Relaxed structures from a DFT study of interstitial Co at the Lomer edge dislocation in Ge (Fd-3m)

They can include metastable forms and reference structures, such as a clean host or a free molecule. Learned potentials proposed many of the starting structures, and made any amorphous part.

The defect in the perfect supercell (CoGe576, charge +3, net moment 2 μB), relaxed in r2SCAN:
577
Lattice="20.8635 -19.6703 0 20.8635 19.6703 0 0 0 16.0607" pbc="T T T"
Ge 20.862 -17.206 -0.001
Ge 23.181 -16.391 0
Ge 25.498 -13.114 -0.001
Ge 11.59 -10.65 -0.002
Ge 27.815 -9.836 -0.001
Ge 27.808 -7.375 0
Ge 9.274 -6.556 0
Ge 30.123 -6.545 0.023
Ge 9.274 -4.096 -0.001
Ge 30.115 -4.087 0.003
Ge 4.639 -3.278 0
Ge 11.591 -3.279 -0.001
Ge 32.426 -3.252 0.012
Ge 4.638 -0.817 -0.001
Ge 11.592 -0.819 -0.001
Ge 32.436 -0.795 0.008
Ge 39.408 -0.81 0.001
Ge 0.004 0.001 0.002
Ge 6.955 -0.002 0
Ge 13.909 -0.002 -0.001
Ge 27.81 0.004 -0.001
Ge 34.754 0.017 0.028
Ge 6.953 2.459 -0.001
Ge 13.911 2.458 -0.001
Ge 20.864 2.459 -0.002
Ge 34.768 2.478 0.004
Ge 9.271 3.272 0
Ge 16.228 3.274 -0.002
Ge 23.18 3.278 -0.002
Ge 30.13 3.283 -0.001
Ge 37.089 3.285 0.001
Ge 9.268 5.732 -0.002
Ge 23.184 5.738 -0.001
Ge 11.587 6.541 -0.001
Ge 18.548 6.552 0
Ge 25.5 6.558 -0.001
Ge 32.451 6.561 -0.001
Ge 18.555 9.013 -0.001
Ge 25.503 9.017 -0.001
Ge 20.871 9.831 0
Ge 27.819 9.837 -0.001
Ge 20.873 12.291 0.001
Ge 27.822 12.296 0
Ge 16.303 13.014 0.04
Ge 23.189 13.114 0.001
Ge 23.185 15.574 -0.001
Ge 37.113 -4.076 0.054
Ge 13.928 12.218 0.083
Ge 19.704 -16.388 2.008
Ge 19.702 -13.927 2.005
Ge 26.657 -13.932 2.006
Ge 15.065 -13.109 2.007
Ge 22.021 -13.112 2.006
Ge 22.019 -10.651 2.004
Ge 28.972 -10.657 2.006
Ge 15.066 -10.649 2.005
Ge 10.431 -9.833 2.006
Ge 17.384 -9.832 2.005
Ge 24.337 -9.835 2.006
Ge 10.433 -7.373 2.007
Ge 17.384 -7.373 2.005
Ge 24.334 -7.374 2.005
Ge 31.284 -7.382 2.019
Ge 12.75 -6.556 2.006
Ge 19.701 -6.556 2.005
Ge 26.651 -6.555 2.009
Ge 33.601 -6.562 2.04
Ge 5.798 -4.096 2.007
Ge 12.75 -4.096 2.006
Ge 19.701 -4.096 2.005
Ge 26.647 -4.095 2.006
Ge 33.612 -4.096 2.001
Ge 8.116 -3.278 2.007
Ge 15.067 -3.279 2.006
Ge 22.018 -3.278 2.005
Ge 28.961 -3.27 2.012
Ge 35.925 -3.258 2.042
Ge 1.162 -0.814 2.009
Ge 8.115 -0.818 2.007
Ge 15.069 -0.819 2.006
Ge 22.02 -0.818 2.005
Ge 28.966 -0.811 2.009
Ge 35.93 -0.798 2.023
Ge 3.48 0.002 2.009
Ge 10.433 -0.002 2.008
Ge 17.385 -0.002 2.006
Ge 24.336 0.001 2.006
Ge 31.28 0.015 2.017
Ge 38.251 0.007 2.013
Ge 3.477 2.462 2.007
Ge 10.432 2.459 2.007
Ge 17.388 2.458 2.006
Ge 24.339 2.461 2.006
Ge 31.288 2.473 2.009
Ge 38.249 2.468 2.007
Ge 5.795 3.277 2.008
Ge 12.751 3.274 2.008
Ge 19.705 3.276 2.006
Ge 26.655 3.281 2.006
Ge 33.606 3.289 2.012
Ge 12.751 5.734 2.008
Ge 19.709 5.735 2.007
Ge 26.659 5.74 2.006
Ge 33.61 5.748 2.008
Ge 15.07 6.549 2.006
Ge 8.112 6.553 2.007
Ge 22.025 6.555 2.007
Ge 28.975 6.559 2.006
Ge 15.071 9.012 2.007
Ge 22.029 9.014 2.008
Ge 28.978 9.019 2.006
Ge 10.428 9.828 2.01
Ge 17.392 9.823 2.01
Ge 24.345 9.835 2.007
Ge 24.347 12.295 2.008
Ge 19.732 13.117 2.017
Ge 26.663 13.114 2.008
Ge 19.704 15.575 2.009
Ge 22.025 16.396 2.005
Ge 17.424 12.286 2.085
Ge 20.863 -17.206 4.014
Ge 23.181 -16.39 4.015
Ge 16.225 -13.927 4.013
Ge 23.18 -13.93 4.013
Ge 18.543 -13.111 4.013
Ge 25.498 -13.114 4.014
Ge 18.543 -10.65 4.012
Ge 25.496 -10.653 4.012
Ge 11.59 -10.649 4.014
Ge 13.907 -9.832 4.013
Ge 20.86 -9.834 4.013
Ge 27.814 -9.837 4.014
Ge 13.909 -7.373 4.013
Ge 20.859 -7.374 4.012
Ge 27.81 -7.376 4.015
Ge 9.274 -6.556 4.015
Ge 16.226 -6.555 4.013
Ge 23.176 -6.556 4.013
Ge 30.126 -6.556 4.024
Ge 9.274 -4.096 4.015
Ge 16.226 -4.096 4.013
Ge 23.175 -4.096 4.013
Ge 30.127 -4.096 4.013
Ge 37.096 -4.088 4.035
Ge 4.639 -3.277 4.014
Ge 11.591 -3.279 4.015
Ge 18.542 -3.279 4.012
Ge 25.49 -3.276 4.014
Ge 32.444 -3.274 4.01
Ge 4.639 -0.817 4.015
Ge 11.592 -0.819 4.015
Ge 18.545 -0.819 4.013
Ge 25.493 -0.816 4.014
Ge 32.449 -0.813 4.015
Ge 39.411 -0.812 4.018
Ge 0.003 0.004 4.017
Ge 6.957 0 4.016
Ge 13.909 -0.002 4.015
Ge 20.861 0 4.013
Ge 27.808 0.006 4.017
Ge 34.764 0.012 4.028
Ge 6.955 2.46 4.014
Ge 13.911 2.457 4.015
Ge 20.864 2.459 4.013
Ge 27.813 2.465 4.015
Ge 34.768 2.471 4.018
Ge 9.273 3.276 4.015
Ge 16.228 3.274 4.013
Ge 23.18 3.278 4.014
Ge 30.129 3.286 4.017
Ge 37.087 3.283 4.015
Ge 9.272 5.736 4.014
Ge 16.231 5.734 4.014
Ge 23.184 5.738 4.014
Ge 30.134 5.745 4.015
Ge 18.549 6.55 4.015
Ge 11.59 6.551 4.016
Ge 25.5 6.558 4.014
Ge 32.45 6.563 4.016
Ge 11.589 9.012 4.016
Ge 18.554 9.009 4.019
Ge 25.504 9.017 4.015
Ge 13.907 9.829 4.014
Ge 20.87 9.832 4.015
Ge 27.819 9.837 4.014
Ge 13.906 12.288 4.036
Ge 20.881 12.292 4.025
Ge 27.822 12.296 4.015
Ge 16.216 13.124 4.049
Ge 23.195 13.114 4.019
Ge 23.184 15.574 4.014
Ge 18.549 16.399 4.017
Ge 19.703 -16.388 6.022
Ge 19.702 -13.928 6.02
Ge 26.657 -13.932 6.021
Ge 15.065 -13.11 6.021
Ge 22.02 -13.112 6.021
Ge 22.019 -10.652 6.019
Ge 28.974 -10.655 6.02
Ge 15.066 -10.65 6.02
Ge 10.431 -9.832 6.022
Ge 17.383 -9.833 6.02
Ge 24.337 -9.835 6.02
Ge 10.434 -7.373 6.022
Ge 17.384 -7.373 6.02
Ge 24.334 -7.375 6.02
Ge 31.289 -7.377 6.027
Ge 12.75 -6.555 6.021
Ge 19.701 -6.556 6.021
Ge 26.651 -6.556 6.022
Ge 33.605 -6.555 6.031
Ge 5.798 -4.096 6.021
Ge 12.75 -4.096 6.022
Ge 19.7 -4.096 6.02
Ge 26.651 -4.096 6.019
Ge 33.61 -4.095 6.013
Ge 8.115 -3.278 6.022
Ge 15.067 -3.279 6.021
Ge 22.015 -3.278 6.019
Ge 28.968 -3.275 6.02
Ge 35.925 -3.269 6.029
Ge 1.162 -0.815 6.022
Ge 8.116 -0.818 6.023
Ge 15.068 -0.819 6.022
Ge 22.019 -0.819 6.021
Ge 28.97 -0.815 6.021
Ge 35.93 -0.809 6.029
Ge 3.48 0.002 6.023
Ge 10.433 -0.001 6.023
Ge 17.385 -0.002 6.021
Ge 24.335 0.002 6.021
Ge 31.287 0.005 6.022
Ge 38.248 0.006 6.025
Ge 3.478 2.462 6.021
Ge 10.433 2.459 6.022
Ge 17.388 2.458 6.02
Ge 24.339 2.461 6.021
Ge 31.291 2.466 6.021
Ge 38.248 2.466 6.022
Ge 5.796 3.278 6.023
Ge 12.751 3.275 6.022
Ge 19.705 3.276 6.022
Ge 26.654 3.282 6.022
Ge 33.607 3.286 6.024
Ge 12.752 5.734 6.021
Ge 19.709 5.735 6.023
Ge 26.659 5.741 6.022
Ge 33.611 5.745 6.022
Ge 15.07 6.55 6.021
Ge 8.112 6.555 6.022
Ge 22.025 6.555 6.022
Ge 28.974 6.561 6.022
Ge 15.073 9.009 6.017
Ge 22.029 9.014 6.023
Ge 28.979 9.02 6.022
Ge 10.428 9.833 6.022
Ge 17.39 9.83 6.022
Ge 24.345 9.835 6.022
Ge 17.396 12.291 6.037
Ge 24.35 12.295 6.026
Ge 19.712 13.114 6.025
Ge 26.665 13.115 6.024
Ge 19.713 15.574 6.02
Ge 22.029 16.395 6.022
Ge 20.863 -17.206 8.028
Ge 23.181 -16.39 8.03
Ge 16.225 -13.926 8.028
Ge 23.18 -13.93 8.027
Ge 18.543 -13.11 8.028
Ge 25.498 -13.114 8.029
Ge 18.543 -10.65 8.027
Ge 25.496 -10.653 8.027
Ge 11.59 -10.65 8.03
Ge 13.907 -9.833 8.028
Ge 20.86 -9.834 8.027
Ge 27.813 -9.836 8.028
Ge 13.909 -7.373 8.029
Ge 20.86 -7.374 8.028
Ge 27.81 -7.376 8.028
Ge 9.276 -6.555 8.03
Ge 16.225 -6.556 8.028
Ge 23.177 -6.556 8.029
Ge 30.126 -6.556 8.031
Ge 9.274 -4.095 8.03
Ge 16.226 -4.096 8.028
Ge 23.174 -4.096 8.026
Ge 30.127 -4.096 8.026
Ge 37.098 -4.097 8.019
Ge 4.641 -3.277 8.03
Ge 11.591 -3.278 8.03
Ge 18.542 -3.279 8.028
Ge 25.489 -3.276 8.024
Ge 32.443 -3.272 8.014
Ge 4.639 -0.817 8.03
Ge 11.592 -0.819 8.03
Ge 18.544 -0.819 8.028
Ge 25.494 -0.817 8.028
Ge 32.45 -0.812 8.028
Ge 39.411 -0.814 8.028
Ge 0.002 0.004 8.03
Ge 6.956 0 8.031
Ge 13.909 -0.002 8.03
Ge 20.861 -0.002 8.028
Ge 27.81 0.004 8.027
Ge 34.765 0.009 8.033
Ge 6.955 2.46 8.029
Ge 13.911 2.458 8.029
Ge 20.865 2.457 8.028
Ge 27.814 2.464 8.028
Ge 34.769 2.469 8.03
Ge 9.273 3.276 8.03
Ge 16.229 3.273 8.028
Ge 23.18 3.278 8.029
Ge 30.13 3.284 8.027
Ge 37.087 3.284 8.029
Ge 9.273 5.737 8.028
Ge 16.232 5.732 8.026
Ge 23.185 5.737 8.028
Ge 30.134 5.743 8.029
Ge 11.591 6.552 8.029
Ge 18.548 6.553 8.03
Ge 25.5 6.558 8.029
Ge 32.451 6.561 8.03
Ge 11.591 9.012 8.026
Ge 18.552 9.014 8.028
Ge 25.504 9.017 8.029
Ge 13.909 9.828 8.021
Ge 20.869 9.834 8.029
Ge 27.82 9.837 8.03
Ge 13.914 12.287 8.021
Ge 20.871 12.294 8.031
Ge 27.824 12.297 8.031
Ge 16.229 13.114 8.038
Ge 23.188 13.114 8.031
Ge 23.188 15.574 8.028
Ge 18.55 16.396 8.023
Ge 19.703 -16.388 10.036
Ge 19.702 -13.928 10.035
Ge 26.657 -13.932 10.035
Ge 15.065 -13.109 10.036
Ge 22.02 -13.112 10.036
Ge 22.019 -10.651 10.034
Ge 28.973 -10.656 10.034
Ge 15.066 -10.649 10.036
Ge 10.431 -9.833 10.037
Ge 17.384 -9.833 10.035
Ge 24.337 -9.835 10.035
Ge 10.434 -7.373 10.038
Ge 17.384 -7.373 10.036
Ge 24.337 -7.375 10.036
Ge 31.29 -7.38 10.033
Ge 12.75 -6.556 10.037
Ge 19.701 -6.556 10.036
Ge 26.655 -6.556 10.037
Ge 33.606 -6.564 10.015
Ge 5.8 -4.096 10.037
Ge 12.75 -4.096 10.037
Ge 19.701 -4.096 10.035
Ge 26.644 -4.096 10.031
Ge 33.623 -4.105 10.002
Ge 8.116 -3.278 10.038
Ge 15.067 -3.279 10.037
Ge 22.017 -3.277 10.035
Ge 28.958 -3.273 10.025
Ge 35.933 -3.27 10.014
Ge 1.162 -0.815 10.036
Ge 8.115 -0.818 10.037
Ge 15.068 -0.819 10.037
Ge 22.02 -0.818 10.036
Ge 28.969 -0.813 10.035
Ge 35.932 -0.81 10.036
Ge 3.48 0.002 10.038
Ge 10.433 -0.001 10.038
Ge 17.385 -0.003 10.036
Ge 24.335 0.001 10.036
Ge 31.285 0.009 10.031
Ge 38.25 0.007 10.034
Ge 3.478 2.462 10.036
Ge 10.433 2.459 10.037
Ge 17.389 2.456 10.035
Ge 24.339 2.461 10.036
Ge 31.29 2.469 10.035
Ge 38.249 2.467 10.035
Ge 5.796 3.278 10.037
Ge 12.751 3.275 10.037
Ge 19.705 3.274 10.035
Ge 26.655 3.281 10.036
Ge 33.608 3.284 10.037
Ge 12.752 5.735 10.035
Ge 19.71 5.732 10.034
Ge 26.659 5.74 10.037
Ge 33.611 5.745 10.037
Ge 15.071 6.548 10.033
Ge 8.112 6.554 10.036
Ge 22.026 6.554 10.036
Ge 28.975 6.56 10.037
Ge 15.075 9.007 10.023
Ge 22.031 9.013 10.034
Ge 28.978 9.019 10.037
Ge 10.428 9.83 10.032
Ge 17.39 9.831 10.036
Ge 24.346 9.835 10.037
Ge 17.395 12.293 10.041
Ge 24.349 12.295 10.036
Ge 19.712 13.114 10.038
Ge 26.664 13.115 10.038
Ge 19.713 15.575 10.027
Ge 22.029 16.395 10.035
Ge 20.864 -17.205 12.043
Ge 23.182 -16.39 12.044
Ge 16.224 -13.925 12.043
Ge 23.18 -13.929 12.043
Ge 18.543 -13.11 12.043
Ge 25.498 -13.113 12.043
Ge 25.495 -10.653 12.042
Ge 11.59 -10.65 12.044
Ge 18.543 -10.65 12.042
Ge 13.907 -9.833 12.044
Ge 20.86 -9.833 12.043
Ge 27.813 -9.837 12.041
Ge 13.909 -7.373 12.044
Ge 20.86 -7.373 12.043
Ge 27.814 -7.377 12.046
Ge 9.274 -6.556 12.046
Ge 16.225 -6.556 12.044
Ge 23.177 -6.556 12.043
Ge 30.135 -6.556 12.042
Ge 9.274 -4.096 12.045
Ge 16.226 -4.096 12.044
Ge 23.176 -4.096 12.043
Ge 30.107 -4.098 12.034
Ge 37.101 -4.09 12.01
Ge 4.641 -3.277 12.045
Ge 11.591 -3.279 12.045
Ge 18.542 -3.278 12.043
Ge 25.492 -3.276 12.042
Ge 32.415 -3.268 11.965
Ge 4.638 -0.817 12.045
Ge 11.592 -0.819 12.045
Ge 18.545 -0.819 12.044
Ge 25.494 -0.816 12.043
Ge 32.447 -0.805 12.04
Ge 39.411 -0.81 12.04
Ge 0.003 0.005 12.044
Ge 6.956 0 12.046
Ge 13.909 -0.003 12.045
Ge 20.861 0 12.044
Ge 27.81 0.004 12.043
Ge 34.768 0.006 12.043
Ge 6.955 2.46 12.044
Ge 13.911 2.457 12.043
Ge 20.864 2.459 12.044
Ge 27.814 2.464 12.044
Ge 34.77 2.469 12.045
Ge 9.273 3.276 12.045
Ge 16.229 3.271 12.043
Ge 23.18 3.278 12.044
Ge 30.13 3.283 12.043
Ge 37.088 3.285 12.043
Ge 9.271 5.736 12.043
Ge 16.233 5.73 12.038
Ge 23.184 5.738 12.044
Ge 30.134 5.743 12.044
Ge 18.551 6.546 12.041
Ge 11.589 6.55 12.044
Ge 25.5 6.558 12.044
Ge 32.451 6.561 12.045
Ge 11.588 9.012 12.038
Ge 18.559 9.004 12.033
Ge 25.503 9.017 12.044
Ge 13.909 9.817 12.027
Ge 20.873 9.829 12.041
Ge 27.819 9.837 12.045
Ge 13.913 12.277 12.008
Ge 20.878 12.289 12.038
Ge 27.821 12.296 12.045
Ge 16.227 13.114 12.05
Ge 23.192 13.113 12.044
Ge 23.188 15.574 12.041
Ge 18.555 16.4 12.031
Ge 28.972 -10.653 14.049
Ge 22.02 -10.65 14.05
Ge 33.59 -6.576 13.997
Ge 26.65 -4.095 14.049
Ge 33.536 -3.996 14.01
Ge 28.966 -3.272 14.05
Ge 35.911 -3.2 13.968
Ge 12.75 5.733 14.05
Ge 15.071 6.541 14.047
Ge 15.085 9.001 14.023
Ge 10.432 9.828 14.049
Ge 17.403 9.813 14.042
Ge 17.413 12.27 14.039
Ge 19.724 13.105 14.047
Ge 19.715 15.564 14.028
Ge 22.031 16.394 14.05
Ge 19.707 -16.384 14.052
Ge 19.704 -13.924 14.05
Ge 26.658 -13.93 14.05
Ge 15.065 -13.11 14.051
Ge 22.022 -13.11 14.051
Ge 15.066 -10.649 14.051
Ge 10.431 -9.833 14.052
Ge 17.383 -9.833 14.051
Ge 24.338 -9.834 14.051
Ge 10.433 -7.373 14.052
Ge 17.384 -7.373 14.051
Ge 24.336 -7.374 14.05
Ge 31.267 -7.375 14.076
Ge 12.75 -6.556 14.052
Ge 19.701 -6.556 14.051
Ge 26.654 -6.555 14.052
Ge 5.798 -4.096 14.053
Ge 12.75 -4.096 14.052
Ge 19.701 -4.096 14.05
Ge 8.115 -3.278 14.053
Ge 15.067 -3.279 14.052
Ge 22.017 -3.278 14.05
Ge 1.16 -0.815 14.051
Ge 8.115 -0.818 14.053
Ge 15.069 -0.819 14.052
Ge 22.02 -0.818 14.051
Ge 28.968 -0.812 14.051
Ge 35.933 -0.752 14.079
Ge 3.479 0.001 14.053
Ge 10.433 -0.002 14.053
Ge 17.386 -0.002 14.052
Ge 24.336 0.001 14.051
Ge 31.284 0.006 14.051
Ge 38.265 0.018 14.053
Ge 3.477 2.462 14.051
Ge 10.432 2.458 14.052
Ge 17.388 2.458 14.051
Ge 24.339 2.461 14.051
Ge 31.291 2.467 14.05
Ge 38.252 2.478 14.051
Ge 5.796 3.278 14.053
Ge 12.751 3.273 14.052
Ge 19.705 3.276 14.052
Ge 26.655 3.281 14.052
Ge 33.608 3.284 14.053
Ge 19.709 5.736 14.052
Ge 26.659 5.741 14.052
Ge 33.611 5.745 14.052
Ge 8.114 6.555 14.052
Ge 22.025 6.555 14.052
Ge 28.975 6.56 14.052
Ge 22.029 9.014 14.051
Ge 28.978 9.019 14.052
Ge 24.345 9.835 14.053
Ge 24.347 12.295 14.053
Ge 26.663 13.114 14.054
Co 35.354 -5.326 15.054
Ge 13.906 9.77 16.032
Ge 18.573 16.393 16.036
Ge 16.225 -13.925 16.059
Ge 23.179 -13.93 16.058
Ge 18.543 -13.11 16.059
Ge 25.496 -10.653 16.058
Ge 18.543 -10.65 16.058
Ge 13.907 -9.833 16.059
Ge 20.86 -9.833 16.058
Ge 13.909 -7.373 16.059
Ge 20.86 -7.373 16.057
Ge 16.225 -6.556 16.059
Ge 23.177 -6.556 16.058
Ge 16.226 -4.096 16.059
Ge 23.176 -4.096 16.057
Ge 18.542 -3.279 16.058
Ge 25.492 -3.276 16.058
Ge 18.545 -0.819 16.059
Ge 25.494 -0.816 16.058
Ge 20.861 -0.001 16.059
Ge 27.814 2.464 16.059
Ge 16.231 5.735 16.058
Ge 30.134 5.743 16.059
Ge 11.575 9.001 16.059
